Relaxed structures from a DFT study of the reaction HCOOH* → COOH* + H* on Mo(110) precovered with 6.2 O per nm²

They can include metastable forms and reference structures, such as a clean host or a free molecule. Learned potentials proposed many of the starting structures, and made any amorphous part.

A slab (Mo64O7), relaxed in rev-vdW-DF2 with the first 32 atoms held:
71
Lattice="10.9074 0 0 -3.6358 10.2836 0 0 0 22.5" pbc="T T F"
Mo 0 0 6
Mo 2.727 0 6
Mo 5.454 0 6
Mo 8.181 0 6
Mo -0.909 2.571 6
Mo 1.818 2.571 6
Mo 4.545 2.571 6
Mo 7.272 2.571 6
Mo -1.818 5.142 6
Mo 0.909 5.142 6
Mo 3.636 5.142 6
Mo 6.363 5.142 6
Mo -2.727 7.713 6
Mo 0 7.713 6
Mo 2.727 7.713 6
Mo 5.454 7.713 6
Mo 0.909 1.285 8.226
Mo 3.636 1.285 8.226
Mo 6.363 1.285 8.226
Mo 9.089 1.285 8.226
Mo 0 3.856 8.226
Mo 2.727 3.856 8.226
Mo 5.454 3.856 8.226
Mo 8.181 3.856 8.226
Mo -0.909 6.427 8.226
Mo 1.818 6.427 8.226
Mo 4.545 6.427 8.226
Mo 7.272 6.427 8.226
Mo -1.818 8.998 8.226
Mo 0.909 8.998 8.226
Mo 3.636 8.998 8.226
Mo 6.363 8.998 8.226
Mo 8.169 0.003 10.439
Mo 0.922 5.136 10.435
Mo 3.644 5.15 10.417
Mo 6.342 5.144 10.427
Mo 9.082 5.13 10.442
Mo 2.706 0.027 10.461
Mo 5.438 0.005 10.464
Mo 10.901 0.006 10.492
Mo -0.892 2.568 10.504
Mo 1.81 2.607 10.46
Mo 4.532 2.587 10.463
Mo 7.275 2.563 10.463
Mo -0.002 7.697 10.486
Mo 2.727 7.705 10.502
Mo 5.444 7.715 10.494
Mo 8.174 7.709 10.505
Mo 3.663 1.207 12.586
Mo 6.32 1.279 12.605
Mo 5.44 3.878 12.574
Mo 8.102 3.95 12.597
Mo 8.96 1.346 12.687
Mo -0.037 3.889 12.687
Mo 2.715 3.88 12.65
Mo -0.798 6.408 12.676
Mo 1.932 6.374 12.695
Mo 4.646 6.396 12.693
Mo 7.382 6.434 12.696
Mo -1.838 9.017 12.69
Mo 0.754 9.032 12.672
Mo 3.583 9.084 12.677
Mo 6.186 9.115 12.712
Mo 0.888 1.212 12.782
O 1.416 2.85 13.819
O 9.415 2.965 13.819
O 0.59 7.399 13.842
O 5.996 7.393 13.84
O 3.278 7.465 13.809
O -2.13 7.368 13.857
O -3.214 9.918 13.89
